Relaxed structures from a DFT study of an adlayer of SiCl on Si-terminated tetragonal MoSi2(112)

They can include metastable forms and reference structures, such as a clean host or a free molecule. Learned potentials proposed many of the starting structures, and made any amorphous part.

A slab (Cl8Mo24Si68), relaxed in rev-vdW-DF2 with the first 48 atoms held:
100
Lattice="12.8556 0 0 -3.222 9.6417 0 0 0 25" pbc="T T F"
Si 3.178 3.18 6
Si 9.606 3.18 6
Si -0.039 6.394 6
Si 6.389 6.394 6
Si 3.172 9.608 6
Si 9.6 9.608 6
Si 5.609 2.397 6.673
Si 12.036 2.397 6.673
Si 2.392 5.611 6.673
Si 8.82 5.611 6.673
Si -0.825 8.825 6.673
Si 5.603 8.825 6.673
Mo 1.581 1.583 7.321
Mo 8.009 1.583 7.321
Mo 4.793 4.797 7.321
Mo 11.22 4.797 7.321
Mo 1.576 8.011 7.321
Mo 8.004 8.011 7.321
Si 3.982 0.769 7.968
Si 10.41 0.769 7.968
Si 0.765 3.983 7.968
Si 7.193 3.983 7.968
Si 3.977 7.197 7.968
Si 10.404 7.197 7.968
Si 3.196 3.199 8.641
Si 9.624 3.199 8.641
Si -0.02 6.413 8.641
Si 6.407 6.413 8.641
Si 3.191 9.627 8.641
Si 9.619 9.627 8.641
Mo 5.597 2.385 9.289
Mo 12.024 2.385 9.289
Mo 2.38 5.599 9.289
Mo 8.808 5.599 9.289
Mo -0.836 8.813 9.289
Mo 5.591 8.813 9.289
Si 1.57 1.571 9.937
Si 7.997 1.571 9.937
Si 4.781 4.785 9.937
Si 11.209 4.785 9.937
Si 1.564 7.999 9.937
Si 7.992 7.999 9.937
Si 4 0.787 10.609
Si 10.428 0.787 10.609
Si 0.784 4.001 10.609
Si 7.212 4.001 10.609
Si 3.995 7.215 10.609
Si 10.423 7.215 10.609
Mo 9.609 9.619 11.204
Mo 3.195 3.183 11.253
Mo 9.611 3.18 11.272
Mo -0.038 6.429 11.31
Mo 6.418 6.4 11.325
Mo 3.187 9.627 11.257
Si 12.037 2.363 11.92
Si -0.889 8.822 11.925
Si 5.599 2.383 11.985
Si 2.373 5.587 11.952
Si 8.809 5.609 11.997
Si 5.623 8.802 11.958
Si 4.761 4.748 12.542
Si 8.1 8.066 12.508
Si 1.529 1.564 12.644
Si 8.067 1.564 12.557
Si 11.209 4.788 12.626
Si 1.541 8.075 12.555
Mo 0.77 3.979 13.101
Mo 3.975 0.815 13.165
Mo 10.484 0.777 13.242
Mo 7.261 3.991 13.235
Mo 3.993 7.287 13.17
Mo -2.394 7.234 13.274
Si 3.072 3.223 13.82
Si 3.107 9.629 13.806
Si 9.709 3.219 13.861
Si 0.038 6.306 13.9
Si 6.161 6.2 14.004
Si -0.347 1.966 14.478
Si -0.963 9.195 14.468
Si 5.7 8.64 14.627
Si 8.684 5.601 14.724
Si 8.823 8.773 14.771
Si 7.29 1.959 14.907
Si 2.16 6.947 14.894
Si 3.845 5.274 14.984
Si 4.798 1.813 15.287
Si 5.856 3.955 15.407
Si -0.367 4.151 15.403
Si 9.354 1.115 15.503
Si 10.844 5.845 15.507
Si 7.356 7.316 15.862
Si 0.696 0.423 15.995
Cl 2.005 7.957 16.714
Cl 0.839 4.33 17.109
Cl 4.042 1.506 17.2
Cl 6.82 4.058 17.281
Cl -1.898 6.942 17.29
Cl 10.2 1.464 17.352
Cl 6.85 7.316 17.867
Cl 0.756 0.809 18.021

A slab (Cl8Mo24Si68), relaxed in rev-vdW-DF2 with the first 48 atoms held:
100
Lattice="12.8556 0 0 -3.222 9.6417 0 0 0 25" pbc="T T F"
Si 3.178 3.18 6
Si 9.606 3.18 6
Si -0.039 6.394 6
Si 6.389 6.394 6
Si 3.172 9.608 6
Si 9.6 9.608 6
Si 5.609 2.397 6.673
Si 12.036 2.397 6.673
Si 2.392 5.611 6.673
Si 8.82 5.611 6.673
Si -0.825 8.825 6.673
Si 5.603 8.825 6.673
Mo 1.581 1.583 7.321
Mo 8.009 1.583 7.321
Mo 4.793 4.797 7.321
Mo 11.22 4.797 7.321
Mo 1.576 8.011 7.321
Mo 8.004 8.011 7.321
Si 3.982 0.769 7.968
Si 10.41 0.769 7.968
Si 0.765 3.983 7.968
Si 7.193 3.983 7.968
Si 3.977 7.197 7.968
Si 10.404 7.197 7.968
Si 3.196 3.199 8.641
Si 9.624 3.199 8.641
Si -0.02 6.413 8.641
Si 6.407 6.413 8.641
Si 3.191 9.627 8.641
Si 9.619 9.627 8.641
Mo 5.597 2.385 9.289
Mo 12.024 2.385 9.289
Mo 2.38 5.599 9.289
Mo 8.808 5.599 9.289
Mo -0.836 8.813 9.289
Mo 5.591 8.813 9.289
Si 1.57 1.571 9.937
Si 7.997 1.571 9.937
Si 4.781 4.785 9.937
Si 11.209 4.785 9.937
Si 1.564 7.999 9.937
Si 7.992 7.999 9.937
Si 4 0.787 10.609
Si 10.428 0.787 10.609
Si 0.784 4.001 10.609
Si 7.212 4.001 10.609
Si 3.995 7.215 10.609
Si 10.423 7.215 10.609
Mo 3.185 3.196 11.266
Mo 9.628 3.183 11.299
Mo -0.02 6.396 11.278
Mo 6.414 6.42 11.349
Mo 3.183 9.613 11.324
Mo 9.609 9.622 11.294
Si 5.583 2.394 11.936
Si 12.036 2.392 11.891
Si -0.822 8.792 11.897
Si 5.586 8.828 11.868
Si 2.36 5.622 11.974
Si 8.805 5.578 12.004
Si 1.589 1.574 12.35
Si 8.054 1.556 12.48
Si -1.602 4.806 12.56
Si 4.807 4.844 12.558
Si 8.055 8.031 12.598
Si 1.564 8.006 12.682
Mo 10.476 0.834 13.213
Mo 3.933 0.867 13.221
Mo 0.79 3.899 13.151
Mo 7.16 3.916 13.182
Mo 4.033 7.241 13.238
Mo -2.369 7.251 13.21
Si 3.202 3.296 13.744
Si 9.579 3.279 13.833
Si 0.007 6.233 13.888
Si -3.199 9.594 13.901
Si 6.305 0.077 13.959
Si 6.54 6.257 14.014
Si 5.952 8.659 14.305
Si 12.028 2.464 14.554
Si -0.352 8.538 14.558
Si 1.737 1.583 14.731
Si 5.437 2.485 14.725
Si 7.699 1.92 14.873
Si 3.178 5.407 14.912
Si 10.46 5.231 15.02
Si 8.735 6.782 15.028
Si 3.006 7.984 15.511
Si 5.365 4.625 15.667
Si -0.736 4.069 16.33
Si 0.83 7.672 16.41
Si 1.299 5.337 16.482
Cl 8.558 7.986 16.743
Cl 1.852 1.708 16.823
Cl 8.522 1.887 16.785
Cl 4.423 8.143 17.064
Cl 6.43 4.9 17.438
Cl 11.394 3.73 18.253
Cl 0.739 8.571 18.279
Cl 2.167 4.985 18.361

A slab (Cl10Mo24Si70), relaxed in rev-vdW-DF2 with the first 48 atoms held:
104
Lattice="12.8556 0 0 -3.222 9.6417 0 0 0 25" pbc="T T F"
Si 3.178 3.18 6
Si 9.606 3.18 6
Si -0.039 6.394 6
Si 6.389 6.394 6
Si 3.172 9.608 6
Si 9.6 9.608 6
Si 5.609 2.397 6.673
Si 12.036 2.397 6.673
Si 2.392 5.611 6.673
Si 8.82 5.611 6.673
Si -0.825 8.825 6.673
Si 5.603 8.825 6.673
Mo 1.581 1.583 7.321
Mo 8.009 1.583 7.321
Mo 4.793 4.797 7.321
Mo 11.22 4.797 7.321
Mo 1.576 8.011 7.321
Mo 8.004 8.011 7.321
Si 3.982 0.769 7.968
Si 10.41 0.769 7.968
Si 0.765 3.983 7.968
Si 7.193 3.983 7.968
Si 3.977 7.197 7.968
Si 10.404 7.197 7.968
Si 3.196 3.199 8.641
Si 9.624 3.199 8.641
Si -0.02 6.413 8.641
Si 6.407 6.413 8.641
Si 3.191 9.627 8.641
Si 9.619 9.627 8.641
Mo 5.597 2.385 9.289
Mo 12.024 2.385 9.289
Mo 2.38 5.599 9.289
Mo 8.808 5.599 9.289
Mo -0.836 8.813 9.289
Mo 5.591 8.813 9.289
Si 1.57 1.571 9.937
Si 7.997 1.571 9.937
Si 4.781 4.785 9.937
Si 11.209 4.785 9.937
Si 1.564 7.999 9.937
Si 7.992 7.999 9.937
Si 4 0.787 10.609
Si 10.428 0.787 10.609
Si 0.784 4.001 10.609
Si 7.212 4.001 10.609
Si 3.995 7.215 10.609
Si 10.423 7.215 10.609
Mo 3.179 3.202 11.244
Mo -0.02 6.389 11.221
Mo 6.402 6.394 11.23
Mo 9.607 3.189 11.256
Mo 3.184 9.608 11.28
Mo 9.609 9.615 11.326
Si 12.053 2.391 11.936
Si 2.405 5.617 11.904
Si 8.831 5.61 11.929
Si -0.838 8.826 11.916
Si 5.606 8.819 11.904
Si 5.591 2.393 12.006
Si 7.993 1.56 12.58
Si 11.236 4.789 12.624
Si 1.56 7.996 12.634
Si 4.799 4.734 12.67
Si 8.028 8.012 12.657
Si 1.553 1.53 12.768
Mo 3.994 0.778 13.184
Mo 10.423 0.804 13.169
Mo 0.851 4.065 13.243
Mo -2.391 7.221 13.195
Mo 4.049 7.261 13.208
Mo 7.322 4.061 13.291
Si -0.048 6.401 13.711
Si 6.398 6.353 13.684
Si 3.148 3.031 13.783
Si 9.666 3.083 13.791
Si 3.107 9.639 13.85
Si 12.754 0.058 14.013
Si -0.708 2.457 14.611
Si 3.03 5.274 14.597
Si 5.999 8.502 14.591
Si -0.348 8.588 14.623
Si 9.434 5.345 14.672
Si 7.063 2.086 14.994
Si 9.152 1.087 15.43
Si 2.934 7.7 15.445
Si 4.726 1.929 15.526
Si 9.333 7.769 15.47
Si 0.489 4.864 15.684
Si 6.659 4.867 15.725
Si 11.077 4.252 16.076
Si 4.417 4.231 16.222
Si 0.776 7.195 16.238
Si 7.176 7.175 16.229
Cl 1.236 3.517 17.159
Cl -2.402 8.072 17.208
Cl 4.012 8.111 17.19
Cl 4.288 0.829 17.251
Cl 10.108 1.095 17.27
Cl 7.559 3.799 17.357
Cl 10.761 4.295 18.121
Cl 4.182 4.546 18.258
Cl 0.734 7.296 18.313
Cl 7.152 7.405 18.292

A slab (Cl10Mo24Si70), relaxed in rev-vdW-DF2 with the first 48 atoms held:
104
Lattice="12.8556 0 0 -3.222 9.6417 0 0 0 25" pbc="T T F"
Si 3.178 3.18 6
Si 9.606 3.18 6
Si -0.039 6.394 6
Si 6.389 6.394 6
Si 3.172 9.608 6
Si 9.6 9.608 6
Si 5.609 2.397 6.673
Si 12.036 2.397 6.673
Si 2.392 5.611 6.673
Si 8.82 5.611 6.673
Si -0.825 8.825 6.673
Si 5.603 8.825 6.673
Mo 1.581 1.583 7.321
Mo 8.009 1.583 7.321
Mo 4.793 4.797 7.321
Mo 11.22 4.797 7.321
Mo 1.576 8.011 7.321
Mo 8.004 8.011 7.321
Si 3.982 0.769 7.968
Si 10.41 0.769 7.968
Si 0.765 3.983 7.968
Si 7.193 3.983 7.968
Si 3.977 7.197 7.968
Si 10.404 7.197 7.968
Si 3.196 3.199 8.641
Si 9.624 3.199 8.641
Si -0.02 6.413 8.641
Si 6.407 6.413 8.641
Si 3.191 9.627 8.641
Si 9.619 9.627 8.641
Mo 5.597 2.385 9.289
Mo 12.024 2.385 9.289
Mo 2.38 5.599 9.289
Mo 8.808 5.599 9.289
Mo -0.836 8.813 9.289
Mo 5.591 8.813 9.289
Si 1.57 1.571 9.937
Si 7.997 1.571 9.937
Si 4.781 4.785 9.937
Si 11.209 4.785 9.937
Si 1.564 7.999 9.937
Si 7.992 7.999 9.937
Si 4 0.787 10.609
Si 10.428 0.787 10.609
Si 0.784 4.001 10.609
Si 7.212 4.001 10.609
Si 3.995 7.215 10.609
Si 10.423 7.215 10.609
Mo 3.199 9.628 11.238
Mo 9.627 9.628 11.238
Mo 3.186 3.187 11.29
Mo 9.614 3.187 11.29
Mo -0.034 6.405 11.285
Mo 6.394 6.405 11.284
Si 5.591 2.382 11.902
Si 12.018 2.382 11.902
Si 2.369 5.622 11.93
Si 8.797 5.622 11.93
Si -0.873 8.795 12.013
Si 5.555 8.795 12.013
Si 1.711 1.527 12.543
Si 8.139 1.526 12.543
Si 1.619 8.06 12.516
Si 8.047 8.06 12.516
Si 4.74 4.777 12.603
Si 11.168 4.777 12.603
Mo 0.746 4.038 13.193
Mo 7.174 4.038 13.193
Mo 3.99 7.196 13.237
Mo 10.418 7.196 13.237
Mo 4.112 0.746 13.278
Mo 10.54 0.746 13.278
Si -0.146 6.382 13.841
Si 6.281 6.382 13.841
Si 3.01 3.256 13.856
Si 9.438 3.256 13.856
Si -0.081 1.76 14.257
Si 6.347 1.759 14.257
Si 2.1 5.762 14.657
Si 8.527 5.762 14.657
Si 2.533 8.73 14.715
Si 8.961 8.73 14.715
Si -0.665 8.9 14.746
Si 5.763 8.899 14.746
Si 4.243 2.103 15.417
Si 10.67 2.103 15.417
Si -0.621 4.013 15.398
Si 5.807 4.013 15.398
Si 4.291 5.868 15.454
Si 10.719 5.868 15.454
Si 0.939 7.562 15.948
Si 7.368 7.562 15.948
Si 0.831 0.301 15.958
Si 7.259 0.3 15.958
Cl 0.469 4.053 17.196
Cl 6.897 4.053 17.196
Cl -2.21 6.813 17.314
Cl 4.218 6.813 17.314
Cl 3.6 1.816 17.355
Cl 10.028 1.817 17.355
Cl 0.55 0.641 17.978
Cl 6.978 0.641 17.977
Cl 0.929 7.499 18.015
Cl 7.356 7.499 18.015

A slab (Cl10Mo24Si70), relaxed in rev-vdW-DF2 with the first 48 atoms held:
104
Lattice="12.8556 0 0 -3.222 9.6417 0 0 0 25" pbc="T T F"
Si 3.178 3.18 6
Si 9.606 3.18 6
Si -0.039 6.394 6
Si 6.389 6.394 6
Si 3.172 9.608 6
Si 9.6 9.608 6
Si 5.609 2.397 6.673
Si 12.036 2.397 6.673
Si 2.392 5.611 6.673
Si 8.82 5.611 6.673
Si -0.825 8.825 6.673
Si 5.603 8.825 6.673
Mo 1.581 1.583 7.321
Mo 8.009 1.583 7.321
Mo 4.793 4.797 7.321
Mo 11.22 4.797 7.321
Mo 1.576 8.011 7.321
Mo 8.004 8.011 7.321
Si 3.982 0.769 7.968
Si 10.41 0.769 7.968
Si 0.765 3.983 7.968
Si 7.193 3.983 7.968
Si 3.977 7.197 7.968
Si 10.404 7.197 7.968
Si 3.196 3.199 8.641
Si 9.624 3.199 8.641
Si -0.02 6.413 8.641
Si 6.407 6.413 8.641
Si 3.191 9.627 8.641
Si 9.619 9.627 8.641
Mo 5.597 2.385 9.289
Mo 12.024 2.385 9.289
Mo 2.38 5.599 9.289
Mo 8.808 5.599 9.289
Mo -0.836 8.813 9.289
Mo 5.591 8.813 9.289
Si 1.57 1.571 9.937
Si 7.997 1.571 9.937
Si 4.781 4.785 9.937
Si 11.209 4.785 9.937
Si 1.564 7.999 9.937
Si 7.992 7.999 9.937
Si 4 0.787 10.609
Si 10.428 0.787 10.609
Si 0.784 4.001 10.609
Si 7.212 4.001 10.609
Si 3.995 7.215 10.609
Si 10.423 7.215 10.609
Mo 3.187 9.626 11.219
Mo 9.615 9.626 11.219
Mo 3.191 3.17 11.295
Mo 9.619 3.17 11.294
Mo -0.037 6.416 11.258
Mo 6.39 6.416 11.258
Si 5.601 2.354 11.92
Si 12.029 2.354 11.92
Si 2.395 5.612 11.913
Si 8.823 5.612 11.913
Si -0.881 8.845 11.959
Si 5.546 8.845 11.959
Si 1.612 8.062 12.526
Si 8.04 8.062 12.526
Si 4.77 4.744 12.608
Si 11.198 4.744 12.608
Si 1.602 1.59 12.651
Si 8.03 1.59 12.651
Mo 0.798 4.088 13.167
Mo 7.226 4.088 13.167
Mo -2.403 7.209 13.219
Mo 4.025 7.209 13.219
Mo 4.07 0.74 13.259
Mo 10.498 0.74 13.259
Si -0.128 6.359 13.774
Si 6.3 6.359 13.775
Si 3.105 3.374 13.947
Si 9.532 3.375 13.947
Si -0.371 1.953 14.432
Si 6.057 1.952 14.432
Si 2.118 5.891 14.609
Si 8.547 5.891 14.608
Si 2.788 8.959 14.616
Si 9.215 8.959 14.616
Si -0.708 8.789 14.681
Si 5.719 8.79 14.681
Si 3.053 1.573 15.443
Si 9.481 1.574 15.443
Si -0.45 4.105 15.416
Si 5.977 4.104 15.415
Si 4.296 5.762 15.431
Si 10.725 5.763 15.432
Si 1.114 7.784 15.906
Si 7.541 7.784 15.905
Si 0.953 0.725 16.048
Si 7.381 0.725 16.048
Cl 0.616 4.179 17.222
Cl 7.042 4.179 17.222
Cl 10.485 1.75 17.265
Cl 4.057 1.75 17.265
Cl -2.115 6.742 17.279
Cl 4.312 6.741 17.278
Cl 1.048 7.71 17.97
Cl 7.475 7.709 17.968
Cl 0.735 0.583 18.095
Cl 7.162 0.582 18.095

A slab (Cl12Mo24Si72), relaxed in rev-vdW-DF2 with the first 48 atoms held:
108
Lattice="12.8556 0 0 -3.222 9.6417 0 0 0 25" pbc="T T F"
Si 3.178 3.18 6
Si 9.606 3.18 6
Si -0.039 6.394 6
Si 6.389 6.394 6
Si 3.172 9.608 6
Si 9.6 9.608 6
Si 5.609 2.397 6.673
Si 12.036 2.397 6.673
Si 2.392 5.611 6.673
Si 8.82 5.611 6.673
Si -0.825 8.825 6.673
Si 5.603 8.825 6.673
Mo 1.581 1.583 7.321
Mo 8.009 1.583 7.321
Mo 4.793 4.797 7.321
Mo 11.22 4.797 7.321
Mo 1.576 8.011 7.321
Mo 8.004 8.011 7.321
Si 3.982 0.769 7.968
Si 10.41 0.769 7.968
Si 0.765 3.983 7.968
Si 7.193 3.983 7.968
Si 3.977 7.197 7.968
Si 10.404 7.197 7.968
Si 3.196 3.199 8.641
Si 9.624 3.199 8.641
Si -0.02 6.413 8.641
Si 6.407 6.413 8.641
Si 3.191 9.627 8.641
Si 9.619 9.627 8.641
Mo 5.597 2.385 9.289
Mo 12.024 2.385 9.289
Mo 2.38 5.599 9.289
Mo 8.808 5.599 9.289
Mo -0.836 8.813 9.289
Mo 5.591 8.813 9.289
Si 1.57 1.571 9.937
Si 7.997 1.571 9.937
Si 4.781 4.785 9.937
Si 11.209 4.785 9.937
Si 1.564 7.999 9.937
Si 7.992 7.999 9.937
Si 4 0.787 10.609
Si 10.428 0.787 10.609
Si 0.784 4.001 10.609
Si 7.212 4.001 10.609
Si 3.995 7.215 10.609
Si 10.423 7.215 10.609
Mo 3.181 9.607 11.223
Mo 9.608 9.607 11.223
Mo 3.189 3.195 11.309
Mo 9.617 3.195 11.309
Mo -0.037 6.398 11.272
Mo 6.391 6.398 11.273
Si 5.59 2.4 11.909
Si 12.018 2.4 11.909
Si 2.404 5.593 11.935
Si 8.831 5.593 11.935
Si -0.824 8.822 11.904
Si 5.603 8.822 11.904
Si 1.581 1.584 12.611
Si 8.008 1.584 12.611
Si 4.786 4.785 12.624
Si 11.214 4.785 12.624
Si 1.564 7.994 12.641
Si 7.992 7.994 12.64
Mo 4.029 0.81 13.195
Mo 10.457 0.81 13.195
Mo 0.817 4.012 13.203
Mo 7.245 4.012 13.204
Mo -2.382 7.274 13.259
Mo 4.045 7.274 13.259
Si 3.162 9.604 13.684
Si 9.59 9.605 13.684
Si -0.067 6.259 13.921
Si 6.361 6.259 13.921
Si 3.052 3.104 14.061
Si 9.48 3.104 14.061
Si -0.482 2.135 14.565
Si 5.945 2.135 14.565
Si 2.397 5.79 14.626
Si 8.825 5.79 14.626
Si -0.371 8.55 14.589
Si 6.056 8.55 14.589
Si 2.838 1.129 15.511
Si 9.265 1.129 15.511
Si -0.319 4.428 15.485
Si 6.109 4.428 15.485
Si 3.409 8.138 15.667
Si 9.838 8.138 15.667
Si 3.838 4.469 15.957
Si 10.266 4.469 15.957
Si 1.131 7.418 16.06
Si 7.559 7.418 16.06
Si 0.616 0.825 16.235
Si 7.043 0.825 16.236
Cl 4.049 0.883 17.199
Cl 10.476 0.884 17.199
Cl 0.688 4.084 17.258
Cl 7.116 4.085 17.257
Cl -2.112 7.177 17.317
Cl 4.316 7.177 17.317
Cl 3.73 3.99 17.97
Cl 10.157 3.991 17.97
Cl 0.994 7.219 18.123
Cl 7.422 7.22 18.123
Cl 0.698 0.933 18.315
Cl 7.126 0.934 18.315

A slab (Cl12Mo24Si72), relaxed in rev-vdW-DF2 with the first 48 atoms held:
108
Lattice="12.8556 0 0 -3.222 9.6417 0 0 0 25" pbc="T T F"
Si 3.178 3.18 6
Si 9.606 3.18 6
Si -0.039 6.394 6
Si 6.389 6.394 6
Si 3.172 9.608 6
Si 9.6 9.608 6
Si 5.609 2.397 6.673
Si 12.036 2.397 6.673
Si 2.392 5.611 6.673
Si 8.82 5.611 6.673
Si -0.825 8.825 6.673
Si 5.603 8.825 6.673
Mo 1.581 1.583 7.321
Mo 8.009 1.583 7.321
Mo 4.793 4.797 7.321
Mo 11.22 4.797 7.321
Mo 1.576 8.011 7.321
Mo 8.004 8.011 7.321
Si 3.982 0.769 7.968
Si 10.41 0.769 7.968
Si 0.765 3.983 7.968
Si 7.193 3.983 7.968
Si 3.977 7.197 7.968
Si 10.404 7.197 7.968
Si 3.196 3.199 8.641
Si 9.624 3.199 8.641
Si -0.02 6.413 8.641
Si 6.407 6.413 8.641
Si 3.191 9.627 8.641
Si 9.619 9.627 8.641
Mo 5.597 2.385 9.289
Mo 12.024 2.385 9.289
Mo 2.38 5.599 9.289
Mo 8.808 5.599 9.289
Mo -0.836 8.813 9.289
Mo 5.591 8.813 9.289
Si 1.57 1.571 9.937
Si 7.997 1.571 9.937
Si 4.781 4.785 9.937
Si 11.209 4.785 9.937
Si 1.564 7.999 9.937
Si 7.992 7.999 9.937
Si 4 0.787 10.609
Si 10.428 0.787 10.609
Si 0.784 4.001 10.609
Si 7.212 4.001 10.609
Si 3.995 7.215 10.609
Si 10.423 7.215 10.609
Mo 3.181 3.186 11.248
Mo -0.036 6.406 11.24
Mo 9.613 9.619 11.228
Mo 9.622 3.193 11.326
Mo 6.41 6.395 11.307
Mo 3.167 9.599 11.289
Si 5.609 2.369 11.902
Si 12.026 2.414 11.915
Si 2.394 5.613 11.906
Si -0.832 8.843 11.916
Si 5.603 8.812 11.931
Si 8.83 5.588 11.951
Si 4.795 4.769 12.576
Si 11.227 4.796 12.647
Si 1.592 8.011 12.593
Si 8.006 8.022 12.595
Si 8.002 1.545 12.659
Si 1.566 1.565 12.675
Mo 10.456 0.82 13.194
Mo 7.237 3.981 13.207
Mo 0.816 4.073 13.248
Mo 4.05 7.207 13.21
Mo -2.406 7.273 13.235
Mo 4.014 0.824 13.281
Si 3.176 3.143 13.725
Si -0.051 6.406 13.697
Si 9.538 9.601 13.704
Si 3.165 9.474 13.921
Si 9.584 3.152 13.98
Si 6.33 6.248 13.981
Si 6.019 2.082 14.545
Si -0.274 2.136 14.598
Si 2.73 5.329 14.624
Si 8.824 5.774 14.634
Si 5.913 8.611 14.611
Si -0.392 8.566 14.666
Si 5.806 4.382 15.355
Si 9.438 1.077 15.549
Si 2.832 7.625 15.489
Si 3.162 1.531 15.701
Si 0.028 4.852 15.652
Si 10.019 8.198 15.672
Si 10.512 4.596 15.807
Si 7.639 7.522 15.926
Si 0.897 0.868 16.265
Si 3.686 3.917 16.279
Si 0.669 7.135 16.266
Si 7.38 1.808 16.465
Cl 7.195 3.959 17.125
Cl 4.116 7.526 17.12
Cl 10.657 0.772 17.223
Cl 4.259 0.735 17.322
Cl 0.745 3.91 17.405
Cl -2.266 7.134 17.435
Cl 10.214 3.889 17.758
Cl 7.196 7.044 17.91
Cl 3.947 4.22 18.323
Cl 0.883 7.245 18.335
Cl 0.864 0.848 18.354
Cl 7.331 1.011 18.364

A slab (Cl12Mo24Si72), relaxed in rev-vdW-DF2 with the first 48 atoms held:
108
Lattice="12.8556 0 0 -3.222 9.6417 0 0 0 25" pbc="T T F"
Si 3.178 3.18 6
Si 9.606 3.18 6
Si -0.039 6.394 6
Si 6.389 6.394 6
Si 3.172 9.608 6
Si 9.6 9.608 6
Si 5.609 2.397 6.673
Si 12.036 2.397 6.673
Si 2.392 5.611 6.673
Si 8.82 5.611 6.673
Si -0.825 8.825 6.673
Si 5.603 8.825 6.673
Mo 1.581 1.583 7.321
Mo 8.009 1.583 7.321
Mo 4.793 4.797 7.321
Mo 11.22 4.797 7.321
Mo 1.576 8.011 7.321
Mo 8.004 8.011 7.321
Si 3.982 0.769 7.968
Si 10.41 0.769 7.968
Si 0.765 3.983 7.968
Si 7.193 3.983 7.968
Si 3.977 7.197 7.968
Si 10.404 7.197 7.968
Si 3.196 3.199 8.641
Si 9.624 3.199 8.641
Si -0.02 6.413 8.641
Si 6.407 6.413 8.641
Si 3.191 9.627 8.641
Si 9.619 9.627 8.641
Mo 5.597 2.385 9.289
Mo 12.024 2.385 9.289
Mo 2.38 5.599 9.289
Mo 8.808 5.599 9.289
Mo -0.836 8.813 9.289
Mo 5.591 8.813 9.289
Si 1.57 1.571 9.937
Si 7.997 1.571 9.937
Si 4.781 4.785 9.937
Si 11.209 4.785 9.937
Si 1.564 7.999 9.937
Si 7.992 7.999 9.937
Si 4 0.787 10.609
Si 10.428 0.787 10.609
Si 0.784 4.001 10.609
Si 7.212 4.001 10.609
Si 3.995 7.215 10.609
Si 10.423 7.215 10.609
Mo 3.179 3.181 11.229
Mo -0.034 6.4 11.229
Mo 3.172 9.612 11.231
Mo 9.62 3.204 11.336
Mo 6.397 6.404 11.309
Mo 9.607 9.615 11.27
Si 5.607 2.393 11.902
Si 2.404 5.604 11.907
Si -0.823 8.837 11.916
Si 5.607 8.811 11.917
Si 12.023 2.41 11.962
Si 8.799 5.623 11.951
Si 7.994 1.573 12.609
Si 4.804 4.799 12.632
Si 11.225 4.816 12.603
Si 1.558 8.003 12.632
Si 7.979 8.001 12.647
Si 1.55 1.573 12.654
Mo 4.047 0.812 13.239
Mo 10.446 0.828 13.222
Mo 0.832 4.047 13.239
Mo 7.233 4.007 13.206
Mo 4.019 7.247 13.198
Mo -2.39 7.288 13.252
Si 3.152 3.179 13.684
Si -0.079 6.381 13.686
Si 3.12 9.593 13.71
Si 9.486 9.587 13.866
Si 9.516 3.054 14.084
Si 6.381 6.279 14.059
Si 5.302 2.812 14.584
Si 9.04 5.593 14.605
Si 2.062 6.151 14.629
Si 5.285 9.143 14.576
Si -0.773 2.591 14.745
Si -1.09 9.374 14.677
Si 7.557 2.732 15.489
Si 4.407 6.11 15.477
Si 7.516 9.333 15.486
Si 4.731 0.004 15.679
Si 1.743 3.558 15.696
Si -1.456 6.825 15.679
Si 10.91 4.37 15.937
Si 7.775 7.071 15.993
Si 0.96 1.326 16.072
Si 7.104 0.545 16.232
Si 4.046 3.932 16.271
Si 0.839 7.405 16.266
Cl 7.33 3.974 17.137
Cl 10.46 0.805 17.209
Cl 4.138 7.308 17.169
Cl 3.921 1.03 17.351
Cl 0.766 4.338 17.409
Cl 10.343 7.463 17.397
Cl 10.405 4.001 17.917
Cl 7.211 6.972 17.988
Cl 0.697 1.011 18.101
Cl 7.293 0.675 18.303
Cl 4.214 4.097 18.339
Cl 0.975 7.415 18.345
